Relaxed structures from a DFT study of interstitial He at the 1/2⟨111⟩ edge dislocation in Mo (Im-3m)

They can include metastable forms and reference structures, such as a clean host or a free molecule. Learned potentials proposed many of the starting structures, and made any amorphous part.

The defect in the dipole's cell (HeMo609), relaxed in PBEsol with the first 430 atoms held:
610
Lattice="39.4671 0 0 0.48 30.9928 -2.5555 0 0 7.6665" pbc="T T T"
Mo 0.737 15.525 -1.279
Mo 19.166 15.548 -1.276
Mo 3.352 15.666 -1.283
Mo 16.553 15.688 -1.271
Mo 5.978 15.79 -1.285
Mo 13.926 15.808 -1.269
Mo 8.623 15.868 -1.281
Mo 11.278 15.875 -1.274
Mo 0.596 20.058 -1.292
Mo 19.305 20.083 -1.265
Mo 3.249 20.169 -1.292
Mo 16.651 20.191 -1.264
Mo 5.921 20.255 -1.288
Mo 8.605 20.305 -1.281
Mo 11.294 20.31 -1.274
Mo 13.979 20.27 -1.267
Mo 3.116 24.606 -1.279
Mo 16.776 24.633 -1.279
Mo 5.853 24.684 -1.278
Mo 8.585 24.732 -1.278
Mo 11.314 24.739 -1.277
Mo 14.043 24.704 -1.277
Mo 39.632 28.833 -1.274
Mo 19.711 28.874 -1.284
Mo 2.982 28.958 -1.275
Mo 16.897 29.002 -1.282
Mo 5.782 29.067 -1.276
Mo 8.563 29.141 -1.276
Mo 14.105 29.103 -1.283
Mo 11.332 29.156 -1.281
Mo 7.921 9.15 -0.061
Mo 0.536 0.027 -0.001
Mo 17.433 0.123 -0.001
Mo 3.369 0.162 -0.002
Mo 6.193 0.287 -0.003
Mo 14.602 0.259 -0.001
Mo 8.998 0.365 -0.001
Mo 11.792 0.355 -0.001
Mo 26 4.092 0.002
Mo 28.751 4.053 -0.001
Mo 31.499 4.063 -0.003
Mo 34.255 4.121 -0.004
Mo 23.237 4.174 0.003
Mo 37.024 4.211 -0.005
Mo 0.342 4.321 -0.009
Mo 20.457 4.281 0.006
Mo 3.151 4.448 -0.015
Mo 17.654 4.41 0.012
Mo 6.005 4.602 -0.018
Mo 14.806 4.567 0.015
Mo 11.882 4.737 0
Mo 8.942 4.756 -0.001
Mo 26.061 8.509 -0.007
Mo 28.769 8.474 -0.003
Mo 31.477 8.481 0.001
Mo 34.185 8.527 0.005
Mo 23.36 8.578 -0.009
Mo 36.887 8.604 0.007
Mo 20.668 8.673 -0.008
Mo 39.581 8.703 0.005
Mo 2.783 8.817 0
Mo 17.996 8.785 -0.003
Mo 15.368 8.926 0.015
Mo 5.402 8.957 -0.021
Mo 10.372 9.237 0.008
Mo 28.786 12.909 -0.006
Mo 31.459 12.915 0.003
Mo 26.12 12.958 -0.013
Mo 34.122 12.977 0.009
Mo 23.472 13.054 -0.015
Mo 36.768 13.08 0.011
Mo 20.845 13.179 -0.012
Mo 39.395 13.207 0.009
Mo 2.541 13.349 0.006
Mo 18.233 13.32 -0.008
Mo 5.145 13.5 0.004
Mo 15.631 13.474 -0.004
Mo 7.76 13.626 0.002
Mo 13.021 13.609 -0.001
Mo 10.391 13.67 0
Mo 39.271 17.75 -0.011
Mo 2.426 17.883 -0.013
Mo 18.353 17.864 0.012
Mo 5.066 17.995 -0.012
Mo 15.719 17.981 0.014
Mo 7.724 18.072 -0.007
Mo 10.396 18.096 0.002
Mo 13.065 18.064 0.01
Mo 2.286 22.367 -0.008
Mo 15.813 22.448 0.007
Mo 18.508 22.36 0.006
Mo 4.986 22.452 -0.007
Mo 7.693 22.509 -0.004
Mo 10.401 22.529 0.001
Mo 13.109 22.507 0.004
Mo 2.124 26.756 0.004
Mo 18.688 26.756 -0.007
Mo 4.898 26.854 0.002
Mo 7.657 26.924 0.001
Mo 10.407 26.95 0
Mo 13.156 26.926 -0.003
Mo 15.914 26.857 -0.004
Mo 38.594 30.931 -0.001
Mo 12.836 9.119 0.058
Mo 4.847 6.682 1.25
Mo 7.726 6.818 1.226
Mo 22.242 2.038 1.281
Mo 36.157 2.006 1.274
Mo 38.969 2.127 1.272
Mo 19.421 2.17 1.283
Mo 2.33 2.26 1.269
Mo 16.58 2.319 1.285
Mo 5.179 2.408 1.269
Mo 8.033 2.543 1.271
Mo 13.721 2.477 1.281
Mo 10.875 2.571 1.279
Mo 25.12 6.316 1.276
Mo 27.85 6.268 1.276
Mo 30.578 6.262 1.276
Mo 33.309 6.298 1.277
Mo 22.385 6.396 1.278
Mo 36.044 6.367 1.277
Mo 19.643 6.496 1.283
Mo 38.785 6.46 1.275
Mo 2.066 6.567 1.267
Mo 16.886 6.612 1.296
Mo 14.068 6.742 1.31
Mo 11.056 6.852 1.3
Mo 27.882 10.699 1.27
Mo 30.571 10.69 1.277
Mo 33.258 10.725 1.284
Mo 22.534 10.842 1.262
Mo 25.2 10.752 1.264
Mo 35.934 10.801 1.29
Mo 38.594 10.906 1.29
Mo 1.764 11.03 1.288
Mo 19.887 10.957 1.265
Mo 17.268 11.093 1.27
Mo 4.369 11.178 1.281
Mo 14.681 11.264 1.281
Mo 6.945 11.353 1.271
Mo 12.107 11.42 1.286
Mo 9.524 11.462 1.274
Mo 22.646 15.356 1.27
Mo 38.463 15.43 1.279
Mo 20.036 15.499 1.276
Mo 1.608 15.573 1.275
Mo 17.425 15.642 1.284
Mo 4.225 15.71 1.271
Mo 6.857 15.822 1.271
Mo 14.804 15.772 1.287
Mo 9.509 15.879 1.276
Mo 12.163 15.86 1.284
Mo 1.477 20.097 1.264
Mo 4.138 20.201 1.263
Mo 14.872 20.248 1.29
Mo 17.538 20.157 1.291
Mo 6.814 20.276 1.27
Mo 9.502 20.311 1.276
Mo 12.19 20.302 1.284
Mo 1.288 24.542 1.279
Mo 4.029 24.635 1.277
Mo 17.689 24.604 1.276
Mo 6.765 24.704 1.276
Mo 9.495 24.739 1.278
Mo 12.223 24.732 1.278
Mo 14.953 24.684 1.278
Mo 1.106 28.876 1.282
Mo 3.917 28.997 1.28
Mo 17.833 28.961 1.272
Mo 6.712 29.097 1.28
Mo 12.255 29.145 1.275
Mo 15.033 29.074 1.272
Mo 9.486 29.154 1.278
Mo 37.95 4.246 2.55
Mo 1.275 4.361 2.545
Mo 4.096 4.495 2.539
Mo 6.971 4.659 2.537
Mo 26.964 8.493 2.55
Mo 21.564 8.639 2.547
Mo 24.26 8.552 2.547
Mo 6.254 9.014 2.521
Mo 8.748 9.203 2.507
Mo 27.007 12.936 2.544
Mo 24.353 13.019 2.54
Mo 21.718 13.135 2.542
Mo 19.102 13.271 2.546
Mo 0.676 17.796 2.544
Mo 3.303 17.923 2.542
Mo 5.95 18.025 2.544
Mo 3.185 22.398 2.547
Mo 5.887 22.475 2.549
Mo 1.48 0.072 2.554
Mo 18.378 0.075 2.554
Mo 4.312 0.206 2.554
Mo 15.544 0.216 2.554
Mo 7.13 0.321 2.553
Mo 12.727 0.331 2.556
Mo 9.93 0.373 2.554
Mo 24.16 4.143 2.558
Mo 26.917 4.074 2.557
Mo 29.666 4.051 2.554
Mo 32.417 4.078 2.552
Mo 35.176 4.148 2.552
Mo 21.386 4.243 2.561
Mo 18.592 4.365 2.566
Mo 15.761 4.51 2.57
Mo 12.871 4.684 2.567
Mo 9.923 4.78 2.555
Mo 29.671 8.472 2.554
Mo 32.38 8.492 2.558
Mo 35.087 8.55 2.561
Mo 37.787 8.635 2.562
Mo 1.008 8.739 2.56
Mo 18.882 8.746 2.551
Mo 3.665 8.86 2.552
Mo 16.235 8.876 2.562
Mo 13.665 9.045 2.599
Mo 11.18 9.222 2.593
Mo 29.677 12.905 2.552
Mo 32.348 12.93 2.561
Mo 35.006 13.008 2.566
Mo 37.646 13.12 2.566
Mo 0.801 13.253 2.564
Mo 3.409 13.399 2.561
Mo 16.498 13.422 2.551
Mo 6.015 13.547 2.559
Mo 13.892 13.569 2.553
Mo 8.635 13.652 2.557
Mo 11.269 13.661 2.556
Mo 19.227 17.82 2.566
Mo 16.6 17.945 2.569
Mo 13.952 18.041 2.567
Mo 8.614 18.086 2.55
Mo 11.287 18.092 2.56
Mo 16.712 22.421 2.562
Mo 8.596 22.52 2.553
Mo 11.304 22.526 2.557
Mo 14.012 22.491 2.56
Mo 3.05 26.791 2.558
Mo 16.837 26.826 2.55
Mo 5.819 26.882 2.557
Mo 8.574 26.938 2.556
Mo 11.323 26.948 2.554
Mo 14.074 26.907 2.552
Mo 39.539 30.976 2.555
Mo 23.177 1.997 3.836
Mo 37.092 2.045 3.829
Mo 20.364 2.124 3.837
Mo 0.443 2.17 3.827
Mo 3.277 2.308 3.824
Mo 17.53 2.267 3.84
Mo 14.674 2.425 3.839
Mo 6.132 2.458 3.825
Mo 8.98 2.568 3.826
Mo 11.822 2.555 3.837
Mo 26.031 6.296 3.831
Mo 28.759 6.262 3.831
Mo 31.488 6.269 3.831
Mo 34.22 6.318 3.832
Mo 23.297 6.366 3.832
Mo 36.957 6.397 3.832
Mo 0.233 6.494 3.828
Mo 20.558 6.461 3.835
Mo 2.987 6.605 3.816
Mo 17.809 6.572 3.845
Mo 5.788 6.724 3.801
Mo 8.73 6.847 3.791
Mo 26.093 10.73 3.821
Mo 28.778 10.691 3.827
Mo 31.467 10.697 3.834
Mo 34.152 10.747 3.842
Mo 23.421 10.809 3.817
Mo 36.823 10.834 3.845
Mo 20.767 10.916 3.819
Mo 39.476 10.945 3.845
Mo 18.138 11.045 3.824
Mo 2.636 11.076 3.842
Mo 5.231 11.236 3.833
Mo 15.54 11.203 3.832
Mo 7.805 11.399 3.826
Mo 12.967 11.376 3.841
Mo 10.387 11.468 3.835
Mo 36.719 15.337 3.837
Mo 20.905 15.451 3.829
Mo 39.334 15.478 3.833
Mo 2.48 15.62 3.828
Mo 18.296 15.595 3.837
Mo 15.679 15.732 3.841
Mo 5.101 15.752 3.825
Mo 7.739 15.848 3.828
Mo 13.045 15.837 3.841
Mo 10.394 15.881 3.835
Mo 2.362 20.134 3.819
Mo 18.423 20.121 3.846
Mo 5.028 20.23 3.821
Mo 15.762 20.221 3.846
Mo 7.709 20.293 3.827
Mo 10.398 20.313 3.834
Mo 13.085 20.288 3.841
Mo 2.202 24.575 3.833
Mo 18.602 24.572 3.83
Mo 4.942 24.661 3.832
Mo 7.675 24.72 3.832
Mo 10.405 24.741 3.833
Mo 13.133 24.72 3.833
Mo 15.864 24.66 3.832
Mo 2.045 28.918 3.836
Mo 18.771 28.919 3.827
Mo 4.851 29.034 3.835
Mo 15.964 29.04 3.828
Mo 7.638 29.122 3.835
Mo 13.179 29.128 3.829
Mo 10.409 29.159 3.832
Mo 15.018 6.695 3.86
Mo 12.106 6.833 3.881
Mo 19.324 0.027 5.11
Mo 2.425 0.117 5.11
Mo 5.254 0.248 5.109
Mo 16.488 0.17 5.109
Mo 8.065 0.348 5.109
Mo 13.663 0.298 5.111
Mo 10.86 0.369 5.109
Mo 25.081 4.116 5.113
Mo 27.834 4.061 5.111
Mo 30.582 4.054 5.108
Mo 33.335 4.097 5.107
Mo 22.313 4.207 5.115
Mo 36.099 4.179 5.106
Mo 19.526 4.322 5.119
Mo 38.878 4.283 5.103
Mo 2.211 4.403 5.099
Mo 5.047 4.546 5.093
Mo 16.71 4.458 5.126
Mo 13.843 4.626 5.127
Mo 7.948 4.712 5.099
Mo 10.895 4.772 5.108
Mo 25.16 8.528 5.103
Mo 27.866 8.482 5.106
Mo 30.574 8.474 5.11
Mo 33.283 8.508 5.114
Mo 22.462 8.607 5.102
Mo 35.988 8.576 5.117
Mo 19.774 8.708 5.104
Mo 38.685 8.668 5.117
Mo 1.898 8.776 5.114
Mo 17.114 8.829 5.112
Mo 4.54 8.907 5.101
Mo 14.512 8.981 5.139
Mo 7.095 9.082 5.061
Mo 9.574 9.234 5.087
Mo 27.895 12.919 5.101
Mo 30.568 12.907 5.111
Mo 25.235 12.986 5.096
Mo 33.236 12.951 5.118
Mo 35.888 13.042 5.121
Mo 22.594 13.093 5.096
Mo 19.972 13.224 5.099
Mo 38.521 13.163 5.121
Mo 1.672 13.3 5.119
Mo 4.277 13.45 5.115
Mo 17.365 13.37 5.104
Mo 14.762 13.523 5.107
Mo 6.886 13.59 5.114
Mo 12.146 13.64 5.111
Mo 9.513 13.667 5.112
Mo 1.55 17.84 5.099
Mo 20.099 17.774 5.12
Mo 17.478 17.906 5.124
Mo 4.184 17.96 5.098
Mo 14.837 18.013 5.123
Mo 6.836 18.051 5.101
Mo 9.504 18.094 5.109
Mo 12.177 18.081 5.118
Mo 1.388 22.334 5.103
Mo 4.085 22.426 5.103
Mo 17.611 22.392 5.118
Mo 6.79 22.494 5.105
Mo 9.499 22.527 5.11
Mo 12.207 22.519 5.113
Mo 14.913 22.471 5.117
Mo 1.196 26.72 5.116
Mo 3.974 26.824 5.113
Mo 17.761 26.792 5.105
Mo 6.739 26.905 5.112
Mo 9.491 26.947 5.111
Mo 12.239 26.94 5.108
Mo 14.993 26.884 5.107
Mo 20.75 30.972 5.11
Mo 12.011 9.179 5.168
Mo 6.746 6.771 6.35
Mo 21.304 2.08 6.392
Mo 38.03 2.085 6.383
Mo 1.385 2.214 6.382
Mo 18.477 2.218 6.394
Mo 4.227 2.357 6.38
Mo 15.628 2.372 6.396
Mo 7.084 2.505 6.384
Mo 12.77 2.521 6.391
Mo 9.927 2.575 6.386
Mo 24.209 6.34 6.387
Mo 26.94 6.28 6.386
Mo 29.668 6.26 6.387
Mo 32.398 6.281 6.387
Mo 35.132 6.341 6.387
Mo 21.472 6.427 6.389
Mo 37.871 6.428 6.387
Mo 1.149 6.53 6.381
Mo 18.727 6.533 6.397
Mo 3.913 6.644 6.367
Mo 15.956 6.653 6.412
Mo 13.098 6.794 6.433
Mo 9.837 6.851 6.375
Mo 26.987 10.712 6.378
Mo 29.674 10.688 6.385
Mo 32.363 10.709 6.392
Mo 24.31 10.779 6.374
Mo 35.044 10.772 6.399
Mo 21.649 10.878 6.373
Mo 37.71 10.868 6.401
Mo 0.888 10.987 6.401
Mo 19.011 11 6.377
Mo 3.505 11.125 6.396
Mo 16.403 11.146 6.383
Mo 6.089 11.297 6.385
Mo 13.826 11.325 6.396
Mo 8.665 11.438 6.381
Mo 11.248 11.452 6.396
Mo 21.775 15.403 6.383
Mo 37.592 15.383 6.391
Mo 29.686 19.521 -1.28
Mo 27.1 19.621 -1.284
Mo 32.272 19.597 -1.272
Mo 24.528 19.797 -1.268
Mo 34.847 19.764 -1.285
Mo 37.441 19.924 -1.293
Mo 21.93 19.95 -1.264
Mo 27.712 24.139 -1.302
Mo 31.631 24.129 -1.342
Mo 25.024 24.307 -1.29
Mo 34.364 24.275 -1.267
Mo 22.246 24.428 -1.284
Mo 37.105 24.398 -1.271
Mo 0.377 24.508 -1.278
Mo 19.513 24.537 -1.28
Mo 28.241 28.438 -1.283
Mo 31.089 28.416 -1.277
Mo 33.949 28.548 -1.279
Mo 25.387 28.588 -1.28
Mo 22.535 28.739 -1.284
Mo 36.803 28.701 -1.276
He 29.912 23.822 -1.059
Mo 28.802 17.336 0
Mo 31.438 17.344 -0.002
Mo 26.179 17.43 0.004
Mo 34.059 17.452 -0.007
Mo 23.573 17.575 0.006
Mo 36.664 17.601 -0.008
Mo 20.969 17.726 0.009
Mo 28.875 21.734 0.004
Mo 31.338 21.767 0.031
Mo 26.393 21.951 -0.007
Mo 33.832 21.989 0.009
Mo 23.824 22.121 0.004
Mo 36.423 22.138 -0.007
Mo 21.183 22.25 0.009
Mo 39.072 22.261 -0.01
Mo 30.126 26.229 0.006
Mo 27.162 26.332 -0.001
Mo 33.123 26.347 0.007
Mo 24.288 26.502 -0.01
Mo 35.999 26.519 0.008
Mo 21.472 26.639 -0.008
Mo 38.805 26.645 0.006
Mo 30.143 30.62 -0.004
Mo 27.349 30.668 -0.002
Mo 32.94 30.675 -0.004
Mo 24.527 30.789 0.001
Mo 35.763 30.799 -0.003
Mo 21.692 30.927 -0.001
Mo 30.586 1.846 1.275
Mo 25.042 1.928 1.281
Mo 27.821 1.854 1.279
Mo 33.361 1.905 1.273
Mo 27.91 15.141 1.271
Mo 30.563 15.119 1.278
Mo 25.267 15.226 1.268
Mo 33.215 15.178 1.283
Mo 35.847 15.291 1.283
Mo 30.553 19.521 1.289
Mo 27.967 19.584 1.272
Mo 33.132 19.645 1.279
Mo 25.389 19.736 1.282
Mo 35.709 19.821 1.265
Mo 22.799 19.902 1.291
Mo 20.182 20.04 1.291
Mo 38.313 19.969 1.262
Mo 32.4 24.17 1.32
Mo 25.941 24.259 1.278
Mo 35.249 24.322 1.291
Mo 23.166 24.389 1.265
Mo 38.019 24.435 1.279
Mo 20.422 24.503 1.277
Mo 29.196 28.418 1.272
Mo 26.343 28.531 1.275
Mo 32.044 28.452 1.275
Mo 34.9 28.597 1.275
Mo 23.482 28.69 1.272
Mo 37.751 28.748 1.282
Mo 20.648 28.832 1.272
Mo 28.824 24.136 1.353
Mo 34.928 17.5 2.548
Mo 37.532 17.651 2.546
Mo 29.711 21.77 2.547
Mo 27.23 21.879 2.537
Mo 37.3 22.184 2.545
Mo 0.496 22.297 2.546
Mo 31.127 26.231 2.524
Mo 25.236 26.45 2.547
Mo 22.406 26.594 2.546
Mo 19.612 26.719 2.549
Mo 29.68 17.331 2.556
Mo 27.049 17.387 2.559
Mo 32.315 17.368 2.553
Mo 24.44 17.524 2.56
Mo 21.838 17.677 2.564
Mo 32.168 21.845 2.59
Mo 34.686 22.041 2.555
Mo 24.692 22.072 2.559
Mo 22.068 22.212 2.563
Mo 19.401 22.324 2.564
Mo 28.155 26.27 2.58
Mo 34.09 26.408 2.556
Mo 36.934 26.56 2.562
Mo 39.737 26.683 2.56
Mo 28.282 30.644 2.554
Mo 31.073 30.631 2.551
Mo 25.47 30.745 2.556
Mo 33.88 30.716 2.552
Mo 36.706 30.843 2.553
Mo 22.637 30.882 2.555
Mo 28.742 1.843 3.833
Mo 25.97 1.898 3.836
Mo 31.508 1.858 3.829
Mo 34.29 1.935 3.828
Mo 28.794 15.123 3.83
Mo 31.448 15.133 3.835
Mo 26.146 15.192 3.823
Mo 34.095 15.211 3.84
Mo 23.519 15.311 3.825
Mo 28.82 19.543 3.829
Mo 31.41 19.566 3.841
Mo 26.243 19.673 3.833
Mo 33.991 19.697 3.828
Mo 23.664 19.85 3.844
Mo 36.574 19.873 3.819
Mo 21.059 19.997 3.847
Mo 39.188 20.013 3.817
Mo 26.907 24.204 3.801
Mo 30.256 24.161 3.778
Mo 33.373 24.227 3.837
Mo 24.091 24.348 3.824
Mo 36.186 24.359 3.838
Mo 21.335 24.466 3.83
Mo 38.933 24.473 3.833
Mo 30.141 28.417 3.834
Mo 27.298 28.481 3.833
Mo 32.993 28.5 3.824
Mo 24.431 28.641 3.827
Mo 35.855 28.652 3.834
Mo 21.591 28.785 3.827
Mo 38.693 28.791 3.836
Mo 30.56 17.332 5.111
Mo 27.925 17.357 5.112
Mo 33.188 17.408 5.105
Mo 25.309 17.475 5.117
Mo 35.798 17.548 5.104
Mo 22.706 17.627 5.118
Mo 38.402 17.701 5.101
Mo 30.518 21.743 5.113
Mo 28.065 21.828 5.091
Mo 33.003 21.905 5.13
Mo 25.551 22.012 5.103
Mo 35.551 22.09 5.105
Mo 22.949 22.17 5.119
Mo 38.184 22.224 5.1
Mo 20.293 22.287 5.118
Mo 29.171 26.211 5.116
Mo 32.164 26.309 5.081
Mo 26.189 26.406 5.089
Mo 23.347 26.548 5.102
Mo 35.049 26.466 5.112
Mo 37.874 26.603 5.116
Mo 20.539 26.68 5.103
Mo 29.213 30.625 5.111
Mo 32.005 30.648 5.109
Mo 26.409 30.705 5.11
Mo 23.583 30.834 5.111
Mo 34.821 30.756 5.107
Mo 37.652 30.888 5.109
Mo 29.665 1.839 6.387
Mo 26.898 1.872 6.391
Mo 32.434 1.878 6.384
Mo 24.111 1.962 6.391
Mo 35.222 1.969 6.384
Mo 29.678 15.118 6.386
Mo 27.025 15.161 6.38
Mo 32.333 15.152 6.393
Mo 34.972 15.249 6.395
Mo 24.392 15.267 6.379
